Relaxed structures from a DFT study of the etch step (*Si)SiH2F + HF(g) + H2O(g) → *SiH + H2O(g) + SiH2F2(g) (HF breaking the last Si-Si back bond, with H2O as the proton's relay) on Si(111), with one H on each top Si atom

They can include metastable forms, forms that only their symmetry keeps from distorting, and reference structures, such as a clean host or a free molecule. Many lattices were held, and may come from another functional. Learned potentials proposed many of the starting structures, and made any amorphous part.

A slab (2 F, 22 H, 1 O and 55 Si atoms), relaxed in r2SCAN+rVV10 with the first 27 atoms held:
80
Lattice="11.531 0 0 -5.7655 9.9861 0 0 0 27.5" pbc="T T F"
H 1.922 1.11 6
H 5.765 1.11 6
H 9.609 1.11 6
H 0 4.438 6
H 3.844 4.438 6
H 7.687 4.438 6
H -1.922 7.767 6
H 1.922 7.767 6
H 5.766 7.767 6
Si 1.922 1.11 7.496
Si 5.765 1.11 7.496
Si 9.609 1.11 7.496
Si 0 4.438 7.496
Si 3.844 4.438 7.496
Si 7.687 4.438 7.496
Si -1.922 7.767 7.496
Si 1.922 7.767 7.496
Si 5.766 7.767 7.496
Si 0 0 8.28
Si 3.844 0 8.28
Si 7.687 0 8.28
Si -1.922 3.329 8.28
Si 1.922 3.329 8.28
Si 5.766 3.329 8.28
Si -3.844 6.657 8.28
Si 0 6.657 8.28
Si 3.844 6.657 8.28
Si 0.002 0.003 10.624
Si 3.84 0.002 10.624
Si 7.686 0.003 10.626
Si -1.922 3.328 10.628
Si 1.924 3.334 10.633
Si 5.766 3.329 10.63
Si 0.008 6.649 10.627
Si -3.842 6.656 10.627
Si 3.84 6.653 10.631
Si 0.002 2.22 11.412
Si 3.844 2.218 11.415
Si 7.687 2.221 11.42
Si -1.919 5.548 11.409
Si 1.925 5.546 11.447
Si 5.767 5.549 11.413
Si -3.844 8.875 11.411
Si -0.004 8.872 11.389
Si 3.847 8.877 11.398
Si -0.012 8.876 13.727
Si 3.844 8.881 13.741
Si 0.002 2.225 13.76
Si 3.844 2.22 13.766
Si 7.683 2.22 13.774
Si -1.92 5.544 13.756
Si 5.764 5.544 13.764
Si 1.911 5.551 13.815
Si -3.842 8.875 13.76
Si 1.919 1.108 14.523
Si 5.764 1.092 14.517
Si 9.613 1.109 14.514
Si 7.692 4.444 14.528
Si -1.919 7.762 14.516
Si 1.913 7.794 14.503
Si 5.761 7.769 14.514
Si -0.014 4.432 14.553
Si 3.844 4.44 14.553
H 5.775 1.029 16.009
H 1.915 1.104 16.019
H 9.616 1.086 16.012
H -0.051 4.404 16.042
H 7.711 4.462 16.022
H -1.904 7.77 16.01
H 5.755 7.782 16.011
H 1.892 7.896 15.988
Si 4.164 4.173 16.852
H 5.368 3.318 17.013
F 1.668 5.827 17.458
H 3.035 3.563 17.581
F 4.577 5.572 17.563
H 2.117 6.582 17.854
H 3.067 8.493 17.858
H 3.906 7.263 18.242
O 3.069 7.713 18.425

A slab (2 F, 22 H, 1 O and 55 Si atoms), relaxed in r2SCAN+rVV10 with the first 27 atoms held:
80
Lattice="11.531 0 0 -5.7655 9.9861 0 0 0 27.5" pbc="T T F"
H 1.922 1.11 6
H 5.765 1.11 6
H 9.609 1.11 6
H 0 4.438 6
H 3.844 4.438 6
H 7.687 4.438 6
H -1.922 7.767 6
H 1.922 7.767 6
H 5.766 7.767 6
Si 1.922 1.11 7.496
Si 5.765 1.11 7.496
Si 9.609 1.11 7.496
Si 0 4.438 7.496
Si 3.844 4.438 7.496
Si 7.687 4.438 7.496
Si -1.922 7.767 7.496
Si 1.922 7.767 7.496
Si 5.766 7.767 7.496
Si 0 0 8.28
Si 3.844 0 8.28
Si 7.687 0 8.28
Si -1.922 3.329 8.28
Si 1.922 3.329 8.28
Si 5.766 3.329 8.28
Si -3.844 6.657 8.28
Si 0 6.657 8.28
Si 3.844 6.657 8.28
Si 0.001 0.003 10.627
Si 3.841 0.017 10.628
Si 7.686 0.004 10.628
Si 1.928 3.327 10.63
Si 5.759 3.328 10.631
Si 9.607 3.327 10.628
Si 3.846 6.645 10.628
Si 0.01 6.651 10.626
Si 7.684 6.651 10.627
Si 0.001 2.222 11.413
Si 7.684 2.222 11.42
Si -1.917 5.549 11.399
Si 1.928 5.54 11.426
Si 5.767 5.542 11.424
Si -3.839 8.874 11.395
Si -0.006 8.875 11.39
Si 3.844 8.87 11.4
Si 3.844 2.228 11.451
Si -1.915 5.54 13.744
Si -3.822 8.896 13.741
Si -0.027 8.896 13.735
Si 0.002 2.221 13.764
Si 7.68 2.223 13.775
Si 3.839 2.314 13.813
Si 2.001 5.474 13.778
Si 5.694 5.478 13.775
Si 3.842 8.884 13.755
Si 1.895 7.734 14.41
Si 5.787 7.735 14.418
Si 1.932 1.124 14.52
Si 5.744 1.121 14.52
Si 9.608 1.115 14.524
Si 0.017 4.447 14.514
Si 7.684 4.456 14.509
Si -1.922 7.755 14.508
Si 3.85 4.453 14.834
H 1.832 7.773 15.94
H 5.78 1.048 16.016
H 1.876 1.067 16.014
H 9.613 1.092 16.022
H -0.002 4.442 16.012
H 7.733 4.468 16.004
H -1.917 7.769 16.005
H 5.835 7.769 15.95
H 3.003 7.38 16.62
H 4.632 7.391 16.631
H 5.743 3.54 16.986
H 3.372 2.561 17.164
O 3.817 7.195 17.197
H 3.828 6.219 17.463
Si 4.452 3.413 17.665
F 3.906 4.88 18.172
F 4.812 2.806 19.103

A slab (2 F, 22 H, 1 O and 55 Si atoms), relaxed in r2SCAN+rVV10 with the first 27 atoms held:
80
Lattice="11.531 0 0 -5.7655 9.9861 0 0 0 27.5" pbc="T T F"
H 1.922 1.11 6
H 5.765 1.11 6
H 9.609 1.11 6
H 0 4.438 6
H 3.844 4.438 6
H 7.687 4.438 6
H -1.922 7.767 6
H 1.922 7.767 6
H 5.766 7.767 6
Si 1.922 1.11 7.496
Si 5.765 1.11 7.496
Si 9.609 1.11 7.496
Si 0 4.438 7.496
Si 3.844 4.438 7.496
Si 7.687 4.438 7.496
Si -1.922 7.767 7.496
Si 1.922 7.767 7.496
Si 5.766 7.767 7.496
Si 0 0 8.28
Si 3.844 0 8.28
Si 7.687 0 8.28
Si -1.922 3.329 8.28
Si 1.922 3.329 8.28
Si 5.766 3.329 8.28
Si -3.844 6.657 8.28
Si 0 6.657 8.28
Si 3.844 6.657 8.28
Si 0 0.003 10.627
Si 3.841 0.017 10.628
Si 7.686 0.005 10.629
Si 1.928 3.327 10.63
Si 5.758 3.328 10.63
Si 9.607 3.327 10.628
Si 3.846 6.645 10.628
Si 0.009 6.651 10.626
Si 7.684 6.651 10.626
Si 0.001 2.222 11.412
Si 7.684 2.223 11.419
Si -1.917 5.55 11.4
Si 1.928 5.541 11.426
Si 5.767 5.542 11.425
Si -3.839 8.874 11.394
Si -0.006 8.875 11.39
Si 3.844 8.87 11.4
Si 3.843 2.228 11.451
Si -1.915 5.54 13.744
Si -3.822 8.897 13.739
Si -0.026 8.897 13.735
Si 0.002 2.222 13.763
Si 7.68 2.224 13.774
Si 3.839 2.313 13.813
Si 2.001 5.476 13.779
Si 5.694 5.479 13.776
Si 3.842 8.885 13.755
Si 1.896 7.736 14.411
Si 5.788 7.735 14.417
Si 1.932 1.124 14.519
Si 5.745 1.122 14.52
Si 9.609 1.116 14.524
Si 0.017 4.448 14.515
Si 7.684 4.456 14.509
Si -1.922 7.756 14.508
Si 3.85 4.453 14.833
H 1.835 7.778 15.941
H 5.837 7.771 15.949
H 1.872 1.065 16.013
H 5.784 1.053 16.016
H 9.614 1.093 16.022
H -0.001 4.441 16.012
H 7.731 4.467 16.005
H -1.918 7.77 16.004
H 3.01 7.393 16.626
H 4.64 7.394 16.634
H 5.723 3.537 16.999
H 3.348 2.559 17.146
O 3.823 7.204 17.201
H 3.827 6.228 17.47
Si 4.42 3.415 17.657
F 3.868 4.883 18.16
F 4.759 2.808 19.101

A slab (2 F, 22 H, 1 O and 55 Si atoms), relaxed in r2SCAN+rVV10 with the first 27 atoms held:
80
Lattice="11.531 0 0 -5.7655 9.9861 0 0 0 27.5" pbc="T T F"
H 1.922 1.11 6
H 5.765 1.11 6
H 9.609 1.11 6
H 0 4.438 6
H 3.844 4.438 6
H 7.687 4.438 6
H -1.922 7.767 6
H 1.922 7.767 6
H 5.766 7.767 6
Si 1.922 1.11 7.496
Si 5.765 1.11 7.496
Si 9.609 1.11 7.496
Si 0 4.438 7.496
Si 3.844 4.438 7.496
Si 7.687 4.438 7.496
Si -1.922 7.767 7.496
Si 1.922 7.767 7.496
Si 5.766 7.767 7.496
Si 0 0 8.28
Si 3.844 0 8.28
Si 7.687 0 8.28
Si -1.922 3.329 8.28
Si 1.922 3.329 8.28
Si 5.766 3.329 8.28
Si -3.844 6.657 8.28
Si 0 6.657 8.28
Si 3.844 6.657 8.28
Si 3.842 0.001 10.623
Si 7.69 0 10.628
Si 11.528 -0.001 10.627
Si -1.922 3.329 10.627
Si 1.924 3.329 10.63
Si 5.764 3.331 10.631
Si 0.002 6.654 10.625
Si 3.845 6.656 10.631
Si 7.685 6.654 10.627
Si 0 2.219 11.409
Si 3.845 2.216 11.417
Si 7.687 2.22 11.411
Si -1.921 5.548 11.411
Si 1.923 5.548 11.419
Si 5.766 5.547 11.427
Si -3.843 8.875 11.402
Si -0.001 8.876 11.397
Si 3.844 8.874 11.422
Si -3.847 8.869 13.745
Si -0.004 8.873 13.739
Si -0.001 2.217 13.757
Si 3.841 2.212 13.771
Si 7.692 2.221 13.76
Si -1.919 5.547 13.761
Si 1.921 5.546 13.773
Si 5.767 5.551 13.783
Si 3.852 8.873 13.776
Si 1.914 1.096 14.515
Si 5.774 1.1 14.509
Si 9.611 1.11 14.525
Si 0 4.433 14.526
Si 3.843 4.432 14.525
Si 7.694 4.438 14.528
Si -1.922 7.769 14.514
Si 1.915 7.773 14.513
Si 5.776 7.77 14.544
H 1.888 1.081 16.009
H 5.802 1.065 16.006
H 9.613 1.123 16.02
H -0.002 4.425 16.022
H 3.822 4.419 16.017
H 7.718 4.433 16.022
H -1.916 7.781 16.009
H 1.847 7.812 16.006
H 5.813 7.799 16.032
H 3.726 2.081 17.353
H 5.818 3.422 17.53
H 3.103 7.198 17.539
O 3.922 6.693 17.556
Si 4.641 2.856 18.202
H 3.746 5.958 18.155
F 3.815 4.056 18.856
F 5.126 1.939 19.399

A slab (2 F, 22 H, 1 O and 55 Si atoms), relaxed in r2SCAN+rVV10 with the first 27 atoms held:
80
Lattice="11.531 0 0 -5.7655 9.9861 0 0 0 27.5" pbc="T T F"
H 1.922 1.11 6
H 5.765 1.11 6
H 9.609 1.11 6
H 0 4.438 6
H 3.844 4.438 6
H 7.687 4.438 6
H -1.922 7.767 6
H 1.922 7.767 6
H 5.766 7.767 6
Si 1.922 1.11 7.496
Si 5.765 1.11 7.496
Si 9.609 1.11 7.496
Si 0 4.438 7.496
Si 3.844 4.438 7.496
Si 7.687 4.438 7.496
Si -1.922 7.767 7.496
Si 1.922 7.767 7.496
Si 5.766 7.767 7.496
Si 0 0 8.28
Si 3.844 0 8.28
Si 7.687 0 8.28
Si -1.922 3.329 8.28
Si 1.922 3.329 8.28
Si 5.766 3.329 8.28
Si -3.844 6.657 8.28
Si 0 6.657 8.28
Si 3.844 6.657 8.28
Si 0.003 0 10.624
Si 7.689 0 10.625
Si -1.922 3.335 10.631
Si 1.922 3.329 10.628
Si 5.767 3.328 10.626
Si -3.836 6.653 10.631
Si -0.005 6.652 10.632
Si 3.845 6.657 10.626
Si -1.923 9.984 10.625
Si -0.001 2.218 11.406
Si 3.845 2.217 11.407
Si 7.689 2.218 11.409
Si 1.924 5.549 11.412
Si 5.768 5.548 11.407
Si -3.844 8.874 11.411
Si 0.002 8.875 11.404
Si 3.847 8.877 11.406
Si -1.921 5.546 11.45
Si 0 2.217 13.753
Si 3.842 2.214 13.756
Si 7.689 2.223 13.756
Si -1.924 5.543 13.819
Si 1.917 5.545 13.764
Si 5.773 5.547 13.754
Si -3.842 8.875 13.76
Si -0.005 8.879 13.751
Si 3.853 8.882 13.753
Si 1.919 1.108 14.52
Si 5.77 1.11 14.514
Si 9.61 1.112 14.521
Si 0.009 4.423 14.541
Si 3.849 4.438 14.514
Si 7.674 4.428 14.55
Si -1.921 7.777 14.537
Si 1.927 7.776 14.501
Si 5.767 7.764 14.523
H 1.915 1.11 16.015
H 5.769 1.11 16.012
H 9.612 1.108 16.016
H 0.068 4.37 16.029
H 7.61 4.389 16.037
H 1.945 7.805 15.999
H 5.759 7.764 16.018
H -1.917 7.85 16.028
Si 3.825 4.404 16.861
F -2.021 5.472 17.309
H 3.558 3.049 17.4
F 2.614 5.347 17.396
H 0.263 7.467 17.361
H 5.066 4.949 17.458
H -1.207 5.92 17.552
H 0.937 6.157 17.773
O 0.132 6.679 17.901

A slab (2 F, 22 H, 1 O and 55 Si atoms), relaxed in r2SCAN+rVV10 with the first 27 atoms held:
80
Lattice="11.531 0 0 -5.7655 9.9861 0 0 0 27.5" pbc="T T F"
H 1.922 1.11 6
H 5.765 1.11 6
H 9.609 1.11 6
H 0 4.438 6
H 3.844 4.438 6
H 7.687 4.438 6
H -1.922 7.767 6
H 1.922 7.767 6
H 5.766 7.767 6
Si 1.922 1.11 7.496
Si 5.765 1.11 7.496
Si 9.609 1.11 7.496
Si 0 4.438 7.496
Si 3.844 4.438 7.496
Si 7.687 4.438 7.496
Si -1.922 7.767 7.496
Si 1.922 7.767 7.496
Si 5.766 7.767 7.496
Si 0 0 8.28
Si 3.844 0 8.28
Si 7.687 0 8.28
Si -1.922 3.329 8.28
Si 1.922 3.329 8.28
Si 5.766 3.329 8.28
Si -3.844 6.657 8.28
Si 0 6.657 8.28
Si 3.844 6.657 8.28
Si 0.004 0.001 10.623
Si 3.843 -0.001 10.625
Si 7.687 0.001 10.626
Si -1.922 3.328 10.628
Si 1.922 3.333 10.631
Si 5.766 3.329 10.629
Si -3.842 6.656 10.628
Si 0.003 6.651 10.629
Si 3.84 6.654 10.63
Si 0.001 2.219 11.41
Si 3.844 2.218 11.411
Si 7.688 2.219 11.415
Si -1.921 5.546 11.415
Si 1.923 5.547 11.438
Si 5.767 5.549 11.414
Si -3.843 8.875 11.411
Si -0.001 8.873 11.4
Si 3.848 8.877 11.398
Si -0.005 8.874 13.743
Si 3.847 8.88 13.741
Si 0.003 2.223 13.758
Si 3.844 2.216 13.761
Si 7.686 2.22 13.767
Si -1.919 5.544 13.765
Si 1.913 5.548 13.801
Si 5.766 5.545 13.765
Si -3.84 8.873 13.761
Si 1.92 1.106 14.521
Si 5.767 1.098 14.517
Si 9.614 1.108 14.511
Si 3.844 4.436 14.54
Si 7.69 4.439 14.531
Si -1.918 7.762 14.524
Si 1.924 7.786 14.507
Si 5.763 7.77 14.517
Si -0.01 4.43 14.55
H 1.919 1.106 16.017
H 5.777 1.063 16.012
H 9.615 1.094 16.009
H -0.037 4.401 16.039
H 7.693 4.442 16.026
H -1.912 7.771 16.018
H 5.755 7.785 16.013
H 1.934 7.857 15.996
Si 4.036 4.238 16.862
H 5.2 3.373 17.174
H 2.828 3.707 17.526
F 4.396 5.679 17.52
F 1.311 5.963 17.601
H 1.82 6.669 18.008
H 2.856 8.553 18.07
H 3.674 7.273 18.305
O 2.865 7.732 18.573

A slab (2 F, 22 H, 1 O and 55 Si atoms), relaxed in r2SCAN+rVV10 with the first 27 atoms held:
80
Lattice="11.531 0 0 -5.7655 9.9861 0 0 0 27.5" pbc="T T F"
H 1.922 1.11 6
H 5.765 1.11 6
H 9.609 1.11 6
H 0 4.438 6
H 3.844 4.438 6
H 7.687 4.438 6
H -1.922 7.767 6
H 1.922 7.767 6
H 5.766 7.767 6
Si 1.922 1.11 7.496
Si 5.765 1.11 7.496
Si 9.609 1.11 7.496
Si 0 4.438 7.496
Si 3.844 4.438 7.496
Si 7.687 4.438 7.496
Si -1.922 7.767 7.496
Si 1.922 7.767 7.496
Si 5.766 7.767 7.496
Si 0 0 8.28
Si 3.844 0 8.28
Si 7.687 0 8.28
Si -1.922 3.329 8.28
Si 1.922 3.329 8.28
Si 5.766 3.329 8.28
Si -3.844 6.657 8.28
Si 0 6.657 8.28
Si 3.844 6.657 8.28
Si 3.843 0.004 10.626
Si 7.689 0.004 10.627
Si 1.925 3.333 10.632
Si 5.766 3.329 10.631
Si 9.607 3.326 10.627
Si 0.01 6.653 10.627
Si 3.842 6.653 10.633
Si 7.685 6.655 10.626
Si 5.765 9.982 10.621
Si 0.002 2.214 11.397
Si 3.846 2.22 11.421
Si 7.686 2.221 11.424
Si -1.918 5.549 11.397
Si 1.926 5.546 11.445
Si 5.767 5.546 11.423
Si -3.843 8.876 11.404
Si 0.001 8.875 11.396
Si 3.845 8.875 11.409
Si -0.001 2.204 13.738
Si -1.922 5.54 13.74
Si 0.007 8.888 13.738
Si 3.845 2.231 13.774
Si 7.686 2.221 13.78
Si 5.757 5.541 13.777
Si 1.918 5.553 13.812
Si -3.853 8.88 13.751
Si 3.843 8.876 13.756
Si 1.923 1.111 14.519
Si 5.762 1.106 14.532
Si 9.613 1.107 14.521
Si -0.013 4.414 14.506
Si 7.696 4.446 14.53
Si -1.919 7.771 14.473
Si 1.918 7.788 14.531
Si 5.763 7.766 14.524
Si 3.837 4.441 14.581
H 1.904 1.098 16.014
H 5.764 1.051 16.023
H 9.632 1.11 16.016
H -0.071 4.334 15.994
H 7.763 4.477 16.022
H -1.943 7.795 15.979
H 5.774 7.785 16.019
H 1.917 7.863 16.019
Si 4.101 4.296 16.914
F 5.517 3.526 17.076
H -1.092 6.84 17.252
F 1.694 5.709 17.363
H 3.093 3.443 17.576
H 4.273 5.605 17.578
H 0.769 5.881 17.573
H -1.296 5.431 17.82
O -0.731 6.209 17.893

A slab (2 F, 22 H, 1 O and 55 Si atoms), relaxed in r2SCAN+rVV10 with the first 27 atoms held:
80
Lattice="11.531 0 0 -5.7655 9.9861 0 0 0 27.5" pbc="T T F"
H 1.922 1.11 6
H 5.765 1.11 6
H 9.609 1.11 6
H 0 4.438 6
H 3.844 4.438 6
H 7.687 4.438 6
H -1.922 7.767 6
H 1.922 7.767 6
H 5.766 7.767 6
Si 1.922 1.11 7.496
Si 5.765 1.11 7.496
Si 9.609 1.11 7.496
Si 0 4.438 7.496
Si 3.844 4.438 7.496
Si 7.687 4.438 7.496
Si -1.922 7.767 7.496
Si 1.922 7.767 7.496
Si 5.766 7.767 7.496
Si 0 0 8.28
Si 3.844 0 8.28
Si 7.687 0 8.28
Si -1.922 3.329 8.28
Si 1.922 3.329 8.28
Si 5.766 3.329 8.28
Si -3.844 6.657 8.28
Si 0 6.657 8.28
Si 3.844 6.657 8.28
Si 3.847 0 10.627
Si -1.922 3.328 10.627
Si 1.923 3.332 10.628
Si 5.766 3.33 10.629
Si -3.843 6.655 10.628
Si 0.002 6.658 10.628
Si 3.842 6.656 10.63
Si 1.924 9.985 10.628
Si 5.766 9.982 10.621
Si 0.002 2.213 11.398
Si 3.845 2.219 11.413
Si 7.688 2.218 11.414
Si -1.92 5.547 11.413
Si 1.921 5.549 11.423
Si 5.766 5.548 11.417
Si -3.841 8.876 11.405
Si 0.003 8.876 11.414
Si 3.848 8.875 11.414
Si 0.001 2.209 13.74
Si 3.845 2.217 13.763
Si 7.689 2.212 13.765
Si -1.915 5.542 13.766
Si 5.758 5.549 13.771
Si 1.92 5.552 13.777
Si -3.845 8.874 13.751
Si 0.016 8.874 13.764
Si 3.845 8.871 13.763
Si 1.921 1.105 14.515
Si 5.766 1.105 14.529
Si 9.616 1.105 14.518
Si 0.003 4.416 14.517
Si 3.836 4.433 14.539
Si 7.687 4.435 14.514
Si -1.917 7.771 14.505
Si 1.932 7.769 14.549
Si 5.771 7.769 14.53
H 1.912 1.107 16.011
H 5.769 1.102 16.023
H 9.625 1.122 16.013
H -0.015 4.35 16.006
H 7.696 4.433 16.016
H -1.934 7.799 16.005
H 1.945 7.796 16.037
H 5.791 7.781 16.024
Si 3.834 4.448 16.88
H 4.991 3.681 17.408
H 2.579 3.899 17.442
F 4.009 5.968 17.365
H -2.057 4.874 17.496
H -2.254 6.389 17.537
F 0.746 6.183 17.62
H -0.171 5.971 17.771
O -1.758 5.671 17.949
